Relaxed structures: GaZr on amorphous SiO2

The learned potential PET-MAD made the oxide and the electrode by melting and quenching. DFT then relaxed the atoms toward forces of 0.1 eV/Å.

A periodic stack of oxide and electrode (Ga29O68Si34Zr28), relaxed in r2SCAN:
159
Lattice="10.5 0 0 0 10.5 0 0 0 25.5266" pbc="T T T"
Si 5.01 1.257 0.062
O 4.551 10.192 0.108
O 1.417 5.752 0.217
Si 1.842 7.318 0.195
O 6.02 7.986 0.188
O 3.743 2.211 0.304
O 7.936 3.341 0.464
Si 4.542 8.619 0.511
O 8.475 9.014 0.505
O 6.18 1.486 1.146
Si 2.411 2.705 1.061
Si 7.368 8 1.096
O 8.087 6.54 1.334
O 1.481 8.161 1.522
Si 7.534 2.234 1.627
O 8.716 1.13 1.879
O 1.774 1.464 1.856
O 2.771 3.877 2.13
O 4.292 8.52 2.106
O 6.883 8.384 2.586
O 10.204 9.434 2.832
Si 8.328 6.101 2.866
Si 1.224 8.811 3.008
Si 9.406 0.329 3.143
O 7.158 2.876 3.089
O 9.328 4.813 3.216
Si 5.412 8.723 3.233
Si 1.58 1.195 3.447
O 2.061 10.124 3.556
O 5.61 10.288 3.603
Si 3.152 3.709 3.705
O 6.95 5.846 3.702
O 0.008 1.307 3.81
O 4.662 3.153 3.778
O 9.22 7.057 3.904
O 1.645 7.588 4.006
O 8.245 0.034 4.214
O 2.296 2.415 4.261
Si 6.131 2.927 4.358
O 2.995 5.172 4.417
O 5.048 7.879 4.531
Si 9.72 5.643 4.615
Si 6.739 0.09 4.721
Si 2.043 6.377 5.03
O 0.65 5.538 5.244
O 6.315 1.563 5.263
Si 7.028 5.534 5.313
O 6.342 4.092 5.456
O 8.615 5.296 5.785
O 6.554 9.509 5.936
Si 5.49 8.103 6.148
O 6.396 6.653 6.272
O 2.424 6.936 6.497
Ga 0.869 10.027 7.437
Zr 5.623 0.268 7.641
Zr 3.418 8.473 7.848
Ga 1.214 3.676 8.001
Zr 2.765 1.333 8.247
Ga 7.4 2.546 8.3
Zr 9.182 4.624 8.295
Ga 9.528 8.512 8.32
Zr 1.216 6.484 8.385
Zr 10.027 1.702 8.803
Zr 6.007 5.125 8.873
Ga 5.882 8.082 9.187
Ga 3.248 4.191 9.378
Ga 5.242 2.302 9.529
Zr 7.75 10.362 9.738
Zr 8.427 6.869 10.189
Zr 1.1 9.411 10.185
Zr 4.195 10.095 10.321
Zr 3.604 6.701 10.518
Zr 0.709 3.93 10.962
Ga 2.12 1.399 11.087
Zr 7.864 3.284 11.11
Ga 9.728 1.161 11.536
Ga 6.181 5.813 11.532
Ga 6.114 1.059 11.666
Zr 0.664 7.001 11.653
Zr 4.294 3.576 11.947
Ga 9.154 8.979 11.876
Zr 6.103 8.698 12.036
Ga 2.962 8.546 12.523
Ga 9.488 5.139 12.811
Ga 1.91 2.597 13.318
Zr 0.826 10.242 13.409
Zr 4.074 0.505 13.623
Ga 6.349 2.352 13.725
Ga 7.01 4.645 13.691
Zr 4.641 6.546 13.726
Zr 7.911 0.056 13.845
Zr 7.887 7.276 13.834
Zr 1.762 5.371 13.881
Zr 9.533 2.706 14.116
Ga 0.053 7.714 14.661
Ga 5.698 8.963 14.986
Zr 4.041 3.509 15.125
Zr 2.613 8.707 15.376
Ga 2.069 1.277 15.566
Ga 10.166 0.365 15.845
Ga 5.697 1.065 15.872
Ga 1.252 3.69 16.044
Zr 9.3 5.272 15.962
Ga 6.406 5.848 15.959
Ga 7.212 3.232 16.148
Ga 3.639 6.243 16.198
Ga 8.542 8.678 16.243
Ga 1.189 6.524 16.775
Ga 9.721 2.67 17.207
Zr 7.929 0.61 17.342
O 2.907 9.553 19.324
O 2.929 1.896 19.474
O 4.234 4.397 19.47
O 7.433 0.235 19.589
O 4.562 7.169 19.639
O 9.521 8.949 19.861
O 5.407 2.105 20.021
Si 2.537 0.463 20.121
Si 4.077 8.671 20.074
O 5.207 9.865 20.111
Si 3.996 2.933 20.158
O 0.936 0.402 20.316
Si 6.054 0.708 20.433
Si 4.496 5.714 20.423
Si 8.195 9.608 20.565
Si 10.465 9.795 20.938
O 7.105 8.628 21.242
O 5.823 5.313 21.345
O 3.231 5.752 21.459
O 3.318 0.456 21.584
O 3.55 8.42 21.594
O 9.125 10.464 21.628
O 3.501 3.211 21.697
O 6.662 0.928 21.921
O 0.715 8.879 22.023
Si 3.205 4.566 22.577
Si 3.673 9.699 22.577
Si 6.494 8.501 22.773
Si 5.889 5.497 22.998
O 5.825 7.099 23.096
O 5.242 9.556 23.077
Si 7.008 1.485 23.409
O 7.988 2.77 23.359
O 1.802 4.58 23.377
O 4.506 4.819 23.553
O 7.88 8.615 23.597
Si 0.983 9.139 23.601
O 2.49 9.779 23.697
O 7.164 5.043 23.917
O 5.579 1.727 24.134
O 10.226 9.961 24.229
O 7.804 0.499 24.407
O 0.996 7.77 24.417
Si 8.249 3.933 24.477
O 9.79 4.506 24.457
Si 8.663 9.659 24.556
Si 0.91 4.548 24.753
O 3.412 7.662 25.38
O 1.31 3.19 25.519

A periodic stack of oxide and electrode (Ga29O68Si34Zr28), relaxed in r2SCAN:
159
Lattice="10.5 0 0 0 10.5 0 0 0 26.4684" pbc="T T T"
O 3.621 10.361 0.229
O 1.188 5.556 0.448
O 2.699 3.389 0.887
Si 6.806 7.74 0.988
O 5.38 8.48 0.971
O 7.997 8.815 1.205
Si 4.275 9.551 1.438
O 10.041 7.306 1.565
Si 0.471 6.013 1.826
O 3.049 8.667 2.04
Si 9.323 8.652 2.123
O 10.246 9.984 2.101
O 1.841 1.156 2.213
O 6.761 6.604 2.176
Si 2.615 2.606 2.338
O 5.02 0.092 2.417
O 10.166 4.733 2.432
O 4.213 6.415 2.857
O 1.605 6.527 2.864
Si 0.466 0.66 2.955
Si 2.93 7.399 3.035
O 10.097 2.041 3.1
O 4.03 2.34 3.082
O 1.743 3.506 3.366
Si 5.688 6.813 3.371
Si 0.124 3.552 3.474
O 8.811 8.446 3.631
Si 4.799 1.04 3.706
O 5.781 8.412 3.854
O 0.817 0.009 4.425
O 6.126 1.485 4.501
O 2.935 8.054 4.506
O 3.875 0.152 4.736
O 8.859 6.168 4.869
O 5.946 6.331 4.934
O 7.604 3.58 5.024
O 10.155 3.949 4.956
Si 8.914 7.766 5.081
Si 6.063 7.927 5.417
Si 3.537 9.238 5.411
Si 8.771 4.639 5.484
Si 7.191 2.092 5.597
O 8.538 1.105 5.681
O 10.275 8.404 5.726
Si 0.696 9.74 5.841
O 7.566 8.234 5.927
O 4.814 8.599 6.249
O 2.242 9.46 6.428
O 0.074 0.196 7.006
O 6.719 2.051 7.136
O 8.647 4.826 7.052
Si 8.962 0.683 7.237
Ga 2.906 3.861 7.488
Ga 1.494 5.961 7.688
Zr 2.731 8.378 8.608
Ga 0.666 3.684 8.736
Zr 9.07 5.51 8.843
Ga 0.074 7.886 8.936
Zr 7.316 1.54 9.102
Ga 5.544 3.773 9.237
Ga 3.861 5.682 9.253
Ga 5.314 9.823 9.294
Zr 0.499 0.551 9.405
Ga 6.339 6.325 9.501
Zr 8.03 8.636 9.861
Zr 2.826 2.813 10.212
Ga 3.06 10.464 10.605
Zr 1.653 5.793 10.788
Ga 7.469 4.22 10.955
Zr 4.261 7.809 11.042
Ga 5.307 2.007 11.093
Zr 10.055 3.324 11.153
Ga 9.092 0.305 11.405
Zr 0.972 8.563 11.495
Ga 9.409 6.408 11.557
Zr 6.201 10.003 11.932
Zr 4.845 4.762 11.99
Ga 6.795 6.979 11.984
Zr 1.253 1.034 12.569
Ga 2.128 3.798 12.728
Zr 7.405 2.203 12.955
Zr 8.659 8.525 13.342
Ga 3.411 9.399 13.278
Zr 3.03 6.506 13.703
Zr 4.362 1.649 13.838
Zr 7.882 5.028 13.804
Ga 10.231 3.295 13.86
Zr 0.294 6.073 13.919
Ga 0.894 8.888 14.312
Zr 5.674 7.606 14.485
Ga 6.889 10.415 14.517
Ga 5.323 4.266 14.733
Zr 9.642 0.799 14.898
Ga 2.152 0.517 15.197
Zr 2.269 3.383 15.519
Ga 8.491 6.834 15.798
Zr 6.881 2.191 16.112
Zr 3.04 8.411 16.235
Zr 9.735 4.126 16.45
Ga 1.535 6.045 16.475
Ga 8.266 9.361 16.45
Ga 5.374 10.081 16.539
Ga 4.172 5.859 16.65
Ga 0.554 9.538 16.898
Ga 0.534 1.702 17.096
Ga 4.587 3.356 17.154
Zr 6.993 4.915 17.289
Zr 6.24 7.606 17.481
Zr 3.3 1.034 17.625
O 9.083 4.48 18.426
Si 0.66 1.466 19.445
O 2.333 1.696 19.79
Si 9.52 4.067 19.932
O 10.411 2.746 20.152
O 0.233 0.137 20.325
O 4.635 0.566 20.273
O 5.68 5.345 20.407
O 10.261 7.932 20.438
O 8.071 3.873 20.671
O 10.299 5.282 20.73
Si 3.589 1.772 20.802
O 4.243 3.217 20.95
O 8.016 6.438 21.095
Si 7.136 5.077 21.183
Si 10.499 9.35 21.24
Si 9.651 6.661 21.255
Si 4.891 4.523 21.635
Si 4.554 10.379 21.786
O 3.882 8.913 21.935
O 9.113 9.449 22.127
O 3.43 1.032 22.254
O 1.267 9.152 22.25
O 6.317 4.453 22.483
O 5.944 0.003 22.595
O 3.764 5.142 22.583
O 9.824 7.059 22.851
Si 2.62 8.69 22.985
Si 8.924 8.349 23.334
O 2.529 7.164 23.517
O 7.44 7.714 23.518
O 10.241 1.326 23.787
Si 3.57 5.998 23.953
Si 6.125 0.135 24.218
O 4.999 6.702 24.311
O 2.989 9.568 24.279
O 7.612 0.706 24.571
O 9.361 9.258 24.627
Si 9.215 0.398 24.739
O 4.845 0.998 24.74
Si 6.289 7.616 24.658
O 5.884 9.172 24.872
O 2.157 1.336 25.128
Si 0.62 1.823 25.123
O 2.989 5.017 25.126
Si 3.408 0.33 25.188
O 0.812 3.404 25.459
O 6.958 7.033 26.012
O 10.012 0.999 26.075
Si 1.956 4.319 26.207

A periodic stack of oxide and electrode (Ga29O68Si34Zr28), relaxed in r2SCAN:
159
Lattice="10.5 0 0 0 10.5 0 0 0 26.8531" pbc="T T T"
Si 2.891 5.175 0.104
O 0.641 1.793 0.327
Si 1.383 9.261 0.493
O 1.339 5.268 0.626
Si 0.212 6.442 0.757
O 0.989 7.82 1.06
Si 3.915 2.708 1.232
O 3.759 4.33 1.213
O 6.407 8.296 1.261
O 1.535 10.276 1.748
Si 1.212 1.365 1.788
O 2.614 2.136 2.019
O 5.207 2.12 2.036
O 9.645 6.331 1.986
O 6.938 0.078 2.643
Si 6.732 8.939 2.684
O 0.098 1.672 2.936
Si 6.099 1.37 3.117
O 8.103 8.209 3.265
Si 9.227 6.984 3.41
O 5.281 8.89 3.489
O 6.993 2.448 3.893
O 0.16 7.247 4.229
O 8.5 5.826 4.279
O 5.008 0.812 4.378
Si 10.347 2.121 4.475
O 10.17 3.734 4.509
O 2.76 10.108 4.516
Si 4.323 9.646 4.556
O 2.013 5.212 4.944
O 8.968 1.541 5.215
O 4.14 3.443 5.191
O 1.159 1.643 5.273
Si 9.219 4.793 5.286
Si 7.577 2.428 5.442
Si 1.041 6.454 5.386
Si 4.661 1.996 5.696
Si 2.102 0.445 5.821
Si 3.362 4.783 5.824
O 4.276 6.141 5.771
O 8.027 3.911 5.936
O 4.435 8.776 5.888
O 2.025 7.443 6.233
O 6.194 2.023 6.255
O 10.249 5.713 6.257
O 3.488 1.167 6.422
Si 3.742 7.452 6.652
O 1.24 10.073 6.85
O 2.999 4.487 7.349
Ga 7.39 7.976 7.944
Zr 9.541 9.822 7.883
Zr 9.682 6.632 8.462
Zr 1.664 8.756 8.587
Ga 8.201 1.587 8.844
Ga 7.675 4.015 8.825
Ga 4.373 7.835 9.007
Zr 3.228 5.073 9.293
Ga 0.348 1.06 9.645
Zr 6.349 10.023 9.562
Zr 6.63 6.182 10.023
Zr 10.117 3.862 10.21
Ga 2.283 2.644 10.252
Ga 8.601 8.561 10.335
Zr 5.582 2.377 10.362
Ga 1.159 6.68 10.406
Zr 3.445 10.486 10.425
Zr 0.56 9.399 11.458
Zr 8.48 1.081 11.656
Ga 7.648 3.936 11.658
Ga 9.364 6.285 11.722
Zr 3.546 7.366 11.735
Ga 6.117 8.293 11.704
Ga 4.584 4.664 11.757
Ga 0.564 1.96 12.173
Zr 1.578 4.746 12.301
Zr 5.575 0.187 12.791
Zr 3.365 2.128 12.794
Zr 6.613 6.104 13.238
Zr 8.509 8.842 13.187
Ga 2.807 9.782 13.297
Zr 0.916 7.494 13.688
Zr 6.127 3.042 13.922
Zr 9.31 3.719 13.866
Ga 7.98 0.977 14.422
Zr 3.788 5.013 14.422
Zr 0.2 0.404 14.569
Ga 1.524 3.237 14.603
Ga 8.963 6.419 14.751
Zr 4.672 8.013 14.76
Ga 5.785 0.5 15.545
Zr 3.215 1.307 15.802
Ga 2.25 9.114 15.795
Zr 1.05 5.727 16.107
Ga 10.285 8.475 16.149
Zr 6.584 5.604 16.192
Zr 7.51 8.944 16.202
Ga 4.985 3.408 16.585
Ga 0.232 2.526 16.655
Ga 9.07 4.348 16.968
Ga 3.841 5.996 17.036
Ga 9.503 0.289 17.338
Ga 2.586 3.713 17.262
Zr 7.302 2.097 17.354
Ga 8.96 6.771 17.418
Ga 4.401 9.845 17.381
Ga 5.551 7.677 17.718
O 6.736 1.879 19.27
Si 9.797 0.714 19.742
O 10.363 2.26 20.016
O 0.365 10.083 20.312
O 0.532 7.314 20.6
O 8.477 0.647 20.738
Si 6.921 1.13 20.679
O 1.008 4.606 20.771
O 5.95 10.307 20.826
Si 0.214 3.239 21.23
Si 0.351 8.8 21.288
Si 1.078 6.063 21.499
O 6.562 2.021 22.044
O 2.573 6.492 21.996
O 9.386 8.78 21.958
O 9.434 3.766 22.139
O 4.243 8.569 22.058
Si 5.507 9.562 22.197
O 1.122 2.369 22.277
O 1.595 8.902 22.353
Si 2.88 7.947 22.671
O 6.794 8.706 22.738
O 0.154 5.951 22.851
O 5.079 0.248 23.248
Si 8.352 8.91 23.157
Si 5.804 1.7 23.448
Si 9.827 4.682 23.437
Si 1.038 2.379 23.884
O 8.46 10.355 23.876
O 4.84 2.908 23.977
O 8.807 7.816 24.241
O 3.023 7.76 24.281
O 0.323 3.769 24.355
O 8.603 5.217 24.36
O 0.228 1.157 24.542
O 2.489 2.144 24.499
O 6.722 1.519 24.778
Si 3.704 2.948 25.13
Si 7.77 0.403 25.23
Si 8.627 6.59 25.236
O 3.155 4.423 25.539
Si 3.558 7.969 25.778
O 5.113 8.334 25.753
Si 10.364 0.879 26.078
O 7.285 6.891 26.099
O 7.264 9.627 26.077
O 8.791 1.147 26.237
O 9.892 6.504 26.237
O 0.195 9.823 26.405
O 4.103 2.225 26.549
Si 6.525 8.271 26.495
O 2.758 9.174 26.511
O 3.419 6.671 26.736

A periodic stack of oxide and electrode (Ga29O68Si34Zr28), relaxed in r2SCAN:
159
Lattice="10.5 0 0 0 10.5 0 0 0 26.0355" pbc="T T T"
O 3.744 8.721 0.05
Si 7.805 4.095 0.148
Si 4.987 5.346 0.361
O 3.121 1.964 0.694
O 0.617 2.951 0.73
O 9.157 4.79 0.714
O 8.461 9.002 1.21
O 7.438 2.986 1.258
O 4.518 4.087 1.251
O 4.8 6.638 1.303
Si 0.005 4.271 1.44
O 1.091 5.463 1.392
Si 3.912 7.967 1.503
Si 4.048 2.662 1.802
O 2.454 7.59 2.083
O 5.368 1.807 2.182
O 10.375 7.594 2.417
Si 1.198 6.681 2.459
Si 6.684 2.639 2.64
Si 9.117 8.577 2.634
O 4.614 8.91 2.587
O 10.224 3.999 3.04
O 3.191 2.839 3.15
O 1.133 1.181 3.434
O 9.646 9.914 3.382
O 7.983 7.848 3.479
O 7.7 1.771 3.553
O 6.22 3.915 3.593
O 1.307 5.931 3.914
Si 2.234 2.118 4.21
Si 4.799 8.921 4.202
Si 0.085 0.31 4.308
Si 0.547 4.555 4.337
O 5.588 10.282 4.537
O 5.684 7.629 4.664
O 1.523 3.404 4.933
Si 7.291 7.413 4.88
O 3.347 9.001 4.921
O 9.745 1.431 5.146
Si 8.203 1.816 5.092
O 2.913 1.098 5.245
Si 6.093 3.716 5.22
O 7.741 5.864 5.157
O 5.388 2.279 5.388
O 0.88 9.905 5.432
O 7.814 3.405 5.591
O 10.109 4.879 5.631
Si 5.751 0.747 5.82
Si 2.565 10.091 5.902
O 7.372 0.837 6.036
O 7.844 8.283 6.103
O 5.561 4.712 6.323
Si 8.557 4.951 6.283
O 4.963 0.234 7.087
Zr 0.485 9.45 7.728
Zr 0.796 4.664 7.849
Zr 7.94 8.107 8.089
Zr 5.532 4.924 8.402
Ga 9.471 2.684 8.466
Ga 3.235 2.949 8.459
Ga 2.557 7.393 8.504
Zr 3.606 10.179 8.507
Ga 8.721 0.218 8.739
Ga 8.434 5.207 8.707
Ga 5.259 7.853 9.125
Ga 6.965 2.4 9.17
Zr 1.22 1.513 9.61
Zr 10.458 6.863 9.857
Zr 2.753 5.059 10.093
Ga 1.536 9.21 10.172
Zr 6.421 10.225 10.529
Zr 10.398 4.072 10.835
Ga 8.91 1.631 10.898
Zr 4.814 2.492 10.887
Zr 7.425 6.979 10.859
Zr 9.363 9.394 11.224
Ga 5.266 5.294 11.27
Zr 3.707 7.646 11.519
Zr 7.646 4.043 11.735
Zr 3.112 0.125 11.795
Ga 2.282 2.908 11.988
Ga 1.339 6.12 12.27
Ga 1.292 8.673 12.699
Zr 0.406 1.147 12.876
Ga 7.042 8.868 12.946
Ga 5.406 0.68 13.042
Zr 9.234 6.619 13.393
Zr 8.034 1.22 13.521
Zr 3.628 4.97 13.505
Ga 5.775 3.19 13.714
Zr 0.566 3.981 13.955
Zr 6.249 6.256 13.957
Ga 9.634 9.445 14.226
Zr 4.269 8.879 14.319
Zr 3.151 1.979 14.618
Ga 8.224 4.038 14.591
Ga 1.706 10.063 14.891
Zr 1.486 6.973 14.985
Ga 5.633 0.696 15.737
Ga 6.854 8.452 15.722
Zr 10.395 1.722 15.819
Ga 4.065 6.427 15.937
Ga 2.39 4.287 16.018
Ga 10.057 5.324 16.143
Ga 7.606 2.305 16.428
Zr 5.405 3.97 16.485
Ga 8.297 10.424 16.467
Ga 7.552 5.953 16.563
Zr 9.583 8.012 16.627
Ga 3.266 0.334 16.889
Ga 2.377 8.54 17.037
O 5.176 3.866 18.79
O 2.808 2.158 19.804
O 7.722 3.072 19.899
Si 3.912 3.407 19.862
O 0.034 3.182 19.967
Si 6.328 3.895 20.092
O 2.649 4.461 20.108
Si 1.617 3.177 20.422
O 9.322 0.963 20.577
Si 9.123 2.576 20.614
O 6.669 5.389 20.623
O 8.794 6.953 20.88
O 0.189 9.094 20.877
O 5.106 3.252 21.01
Si 9.879 10.362 21.608
Si 7.542 6.261 21.679
Si 9.709 8.026 21.673
O 1.527 2.918 22.019
O 8.888 2.924 22.175
O 8.778 9.298 22.22
O 6.746 7.466 22.415
O 0.146 0.546 22.867
O 2.449 5.144 22.949
O 8.101 5.308 22.856
O 10.436 7.207 22.861
Si 1.488 3.889 23.3
Si 8.907 4.008 23.37
O 10.465 4.33 23.641
O 3.377 7.525 23.65
O 5.224 9.385 23.7
Si 6.479 8.29 23.783
Si 2.872 6.088 24.182
O 1.149 9.032 24.245
Si 0.467 7.565 24.36
Si 0.445 10.479 24.369
O 2.136 3.266 24.628
Si 4.353 8.353 24.635
O 7.652 8.925 24.631
O 8.188 3.476 24.721
O 5.655 7.349 24.842
O 1.479 6.462 24.936
O 1.415 0.914 25.195
O 3.943 5.388 25.152
O 9.62 10.339 25.277
O 9.752 7.668 25.412
Si 8.84 8.984 25.688
Si 1.807 2.299 25.871
O 6.547 5.091 26.014

A periodic stack of oxide and electrode (Ga29O68Si34Zr28), relaxed in r2SCAN:
159
Lattice="10.5 0 0 0 10.5 0 0 0 26.3454" pbc="T T T"
O 1.661 1.68 0.303
Si 0.979 5.962 0.273
Si 0.683 2.99 0.471
O 7.782 9.454 0.708
O 4.878 7.999 0.815
O 1.151 4.468 0.9
O 1.203 9.633 0.919
Si 5.718 5.009 1.373
O 0.633 7.086 1.399
O 6.936 6.147 1.493
O 10.039 2.615 1.574
O 4.291 5.684 1.741
Si 1.318 8.435 2.022
Si 4.284 7.288 2.143
Si 7.707 9.874 2.235
O 6.298 0.229 2.257
O 2.826 7.96 2.413
O 9.129 0.107 2.556
O 6.353 4.156 2.643
O 9.003 4.818 2.572
Si 7.511 5.338 2.809
Si 9.732 3.438 2.933
O 7.545 8.688 3.318
O 0.576 9.054 3.356
O 5.21 7.441 3.457
Si 5.549 0.563 3.627
O 4.414 1.73 3.634
O 0.633 3.771 3.673
Si 10.314 10.472 3.67
O 0.962 1.169 3.753
O 8.847 2.59 4.003
O 7.422 6.207 4.146
Si 6.649 7.657 4.218
O 4.905 9.807 4.454
O 6.762 1.073 4.578
Si 1.136 2.574 4.636
O 9.505 0.203 5.093
Si 3.903 2.106 5.149
O 2.612 3.042 5.077
Si 9.173 1.788 5.403
O 6.68 8.04 5.777
O 3.382 0.75 5.878
O 0.095 2.432 5.896
O 5.226 2.659 5.978
Si 4.354 9.916 6.028
Si 6.459 1.583 6.076
O 7.963 2.063 6.487
O 5.793 0.24 6.795
Zr 7.26 8.069 7.731
Ga 3.503 8.435 7.764
Zr 10.366 8.006 8.144
Zr 5.416 10.382 8.896
Zr 7.237 4.648 8.96
Ga 3.519 1.808 9.183
Ga 10.193 1.948 9.207
Ga 10.364 5.026 9.158
Zr 1.68 10.279 9.322
Ga 4.133 4.794 9.379
Zr 2.073 6.79 9.476
Ga 7.535 1.69 9.624
Zr 5.471 7.184 9.737
Zr 9.002 9.896 9.989
Zr 1.862 3.442 10.445
Zr 8.715 6.848 10.489
Zr 5.419 2.878 10.885
Ga 3.609 8.847 11.123
Zr 8.951 3.498 11.396
Ga 0.435 1.16 11.559
Ga 6.735 5.171 11.717
Ga 0.574 5.617 11.737
Zr 6.284 10.153 11.658
Zr 0.888 8.654 11.947
Zr 3.233 0.902 12.083
Zr 3.628 6.132 12.148
Ga 6.455 7.553 12.366
Ga 8.73 8.642 12.73
Ga 3.467 3.491 12.937
Zr 8.746 0.742 13.316
Zr 0.888 3.371 13.661
Zr 8.833 6.026 13.723
Ga 1.171 0.285 13.948
Zr 6.039 3.468 13.89
Ga 1.456 6.688 13.947
Ga 5.368 0.688 14.07
Ga 8.756 3.262 14.232
Zr 3.596 8.866 14.163
Ga 5.724 6.28 14.324
Zr 6.895 8.931 14.843
Zr 10.269 8.719 15.338
Zr 3.083 1.897 15.38
Zr 3.409 5.126 15.439
Ga 7.316 1.506 15.893
Zr 10.232 1.224 16.181
Ga 0.279 5.903 16.212
Ga 8.168 6.848 16.418
Ga 1.107 3.559 16.531
Ga 4.785 7.531 16.5
Ga 2.191 7.562 16.458
Ga 2.073 10.089 16.504
Ga 6.158 5.217 16.62
Ga 5.267 2.894 16.78
Zr 8.725 4.019 16.908
Zr 5.068 10.489 16.921
Ga 8.295 9.953 17.166
Ga 6.603 8.364 18.061
O 9.084 4.077 19.083
O 1.01 5.433 19.485
O 1.102 2.657 19.567
Si 0.216 4.013 19.675
O 2.255 0.257 20.52
O 2.264 7.887 20.539
Si 8.521 4.421 20.673
Si 1.692 6.327 20.717
Si 1.355 1.617 20.815
O 8.436 6.025 20.774
O 9.373 8.467 20.846
O 10.357 0.895 20.993
O 7.193 3.693 21.202
O 9.999 3.941 21.2
O 2.821 5.271 21.238
Si 2.149 9.332 21.362
Si 9.834 9.91 21.518
Si 9.42 7.02 21.618
O 0.452 6.51 21.721
O 2.115 2.659 21.909
O 4.623 3.454 22.051
Si 3.084 3.99 22.229
O 0.728 9.385 22.188
O 8.439 10.225 22.252
Si 6.184 3.169 22.405
O 6.509 1.58 22.631
O 3.212 9.509 22.569
O 8.935 6.856 23.146
Si 7.789 0.793 23.252
O 8.962 1.875 23.576
O 2.891 4.749 23.695
O 6.524 3.946 23.766
O 2.319 7.502 23.845
Si 2.751 9.082 24.072
Si 3.036 6.174 24.497
O 7.498 10.495 24.631
Si 9.074 6.641 24.745
O 4.589 6.568 24.779
O 1.679 10.108 24.764
O 4.047 9.143 25.021
Si 9.311 2.109 25.135
O 6.5 8.189 25.104
O 7.964 5.542 25.198
O 0.011 3.165 25.34
Si 7.11 4.168 25.253
O 9.013 8.187 25.252
O 10.45 6.063 25.375
Si 7.731 9.136 25.502
Si 4.997 7.95 25.554
O 7.974 2.855 25.729
O 9.946 0.697 25.754
O 2.444 6.171 25.995
Si 1.01 0.254 26.108
O 5.848 4.288 26.284

A periodic stack of oxide and electrode (Ga29O68Si34Zr28), relaxed in r2SCAN:
159
Lattice="10.5 0 0 0 10.5 0 0 0 24.5664" pbc="T T T"
Si 5.707 4.998 0.265
O 8.036 2.648 0.426
Si 2.856 5.977 0.526
O 4.476 9.688 0.592
O 7.044 9.931 0.717
Si 3.154 0.141 0.821
O 2.04 4.582 0.77
O 4.387 5.667 0.829
Si 9.878 7.167 0.898
O 10.227 5.586 0.996
O 8.259 7.245 0.96
O 1.942 9.651 1.201
O 10.479 2.897 1.295
O 6.808 4.953 1.456
Si 0.636 4.376 1.558
O 2.425 7.065 1.623
Si 8.983 2.362 1.706
O 3.233 1.278 1.985
Si 7.449 6.324 2.029
O 8.843 0.774 2.12
O 0.109 8.037 2.071
Si 7.358 0.037 2.202
Si 1.702 8.393 2.183
O 6.385 1.291 2.51
O 6.228 7.146 2.677
O 8.483 3.323 2.9
O 8.592 6.078 3.143
O 0.81 4.485 3.168
O 4.698 3.143 3.301
Si 3.499 1.981 3.436
O 7.09 9.466 3.409
O 2.33 8.798 3.62
Si 5.811 2.019 3.837
Si 6.332 8.106 3.976
O 2.119 2.449 4.154
O 4.542 1.059 4.361
Si 8.447 3.32 4.516
Si 0.956 3.554 4.493
O 4.807 8.209 4.525
Si 8.587 6.264 4.744
O 7.071 2.436 4.801
O 10 2.873 4.889
Si 3.189 8.239 4.912
O 7.404 7.38 5.034
O 2.423 6.794 5.179
O 8.191 4.753 5.253
O 10.09 6.605 5.261
O 1.397 4.568 5.704
Si 1.055 6.244 6.008
O 3.029 9.111 6.255
Ga 5.877 0.467 7.495
Ga 4.286 2.386 7.478
Zr 3.185 4.958 7.517
Ga 5.258 6.724 7.74
Ga 6.105 4.15 8.05
Zr 3.775 8.967 8.12
Ga 7.863 1.899 8.472
Zr 0.671 7.067 8.825
Ga 2.597 1.244 8.936
Zr 7.09 9.016 8.884
Zr 8.708 4.49 9.158
Ga 1.236 4.393 9.357
Ga 9.849 9.395 9.763
Ga 4.068 3.601 9.959
Zr 0.079 1.915 10.127
Ga 8.692 7.021 10.248
Zr 5.941 6.177 10.285
Zr 5.278 0.831 10.353
Ga 6.622 3.374 10.611
Zr 2.906 6.453 10.611
Ga 8.055 0.535 10.65
Zr 2.02 9.669 10.765
Ga 4.762 8.637 10.968
Ga 2.9 1.614 11.603
Zr 10.352 4.981 11.64
Ga 2.323 4.004 11.888
Zr 7.281 8.659 12.108
Ga 10.066 0.174 12.243
Zr 10.403 7.891 12.364
Zr 7.518 5.41 12.52
Zr 8.525 2.662 12.6
Zr 4.95 3.425 12.814
Ga 6.572 0.874 12.978
Ga 2.559 7.924 13.116
Zr 5.064 6.755 13.339
Zr 4.191 10.269 13.343
Zr 1.083 2.206 13.684
Ga 1.449 10.031 14.168
Zr 1.895 5.381 14.251
Ga 9.618 4.535 14.49
Zr 8.968 10.019 14.68
Ga 6.212 8.954 14.764
Zr 8.485 7.094 14.892
Ga 0.678 7.794 15.058
Ga 3.6 2.918 15.256
Zr 6.789 4.311 15.307
Ga 8.925 2.209 15.527
Zr 6.168 1.218 15.692
Ga 4.144 5.395 15.915
Zr 3.405 8.191 15.858
Ga 3.213 0.514 15.973
Ga 0.951 3.484 16.238
Ga 6.037 6.929 16.396
Zr 0.606 0.802 16.778
Zr 0.29 5.965 17.104
Ga 10.221 8.668 17.165
Zr 7.488 9.21 17.208
O 6.436 0.544 17.806
O 8.485 1.545 18.875
O 0.798 1.509 19.098
Si 6.891 1.282 19.174
Si 5.995 8.153 19.202
O 3.515 2.163 19.402
O 6.077 2.665 19.408
O 5.486 6.607 19.37
O 0.495 5.656 19.514
Si 9.773 1.773 19.777
Si 2.106 1.869 20.111
Si 4.704 2.939 20.219
O 4.945 9.139 20.154
O 9.678 3.329 20.264
O 4.398 4.513 20.349
O 7.168 8.386 20.47
O 6.75 0.474 20.582
Si 0.418 4.303 20.577
O 1.672 3.31 20.744
Si 5.295 5.803 20.739
O 9.783 0.667 20.915
Si 0.707 6.65 20.901
O 2.247 7.04 20.985
Si 6.208 9.534 21.145
O 2.325 0.743 21.231
O 6.719 5.252 21.312
O 10.336 7.926 21.308
O 4.694 2.357 21.744
O 0.355 5.33 21.834
O 4.61 6.771 21.857
Si 3.178 7.385 22.277
Si 9.822 0.368 22.487
O 7.141 2.432 22.518
O 8.302 7.007 22.507
O 3.052 8.99 22.527
Si 2.284 10.418 22.631
Si 7.525 5.641 22.663
Si 9.432 8.098 22.674
O 5.977 9.487 22.768
O 8.821 9.615 22.753
O 0.718 10.223 22.93
Si 5.618 2.419 23.063
O 8.555 4.447 23.108
O 9.599 1.825 23.157
Si 8.386 2.869 23.437
O 2.672 6.584 23.595
O 6.404 5.97 23.763
O 2.833 0.761 23.904
O 5.492 1.171 24.032
O 5.308 3.661 24.034
O 10.297 7.754 24.005
Si 5.784 10.117 24.273
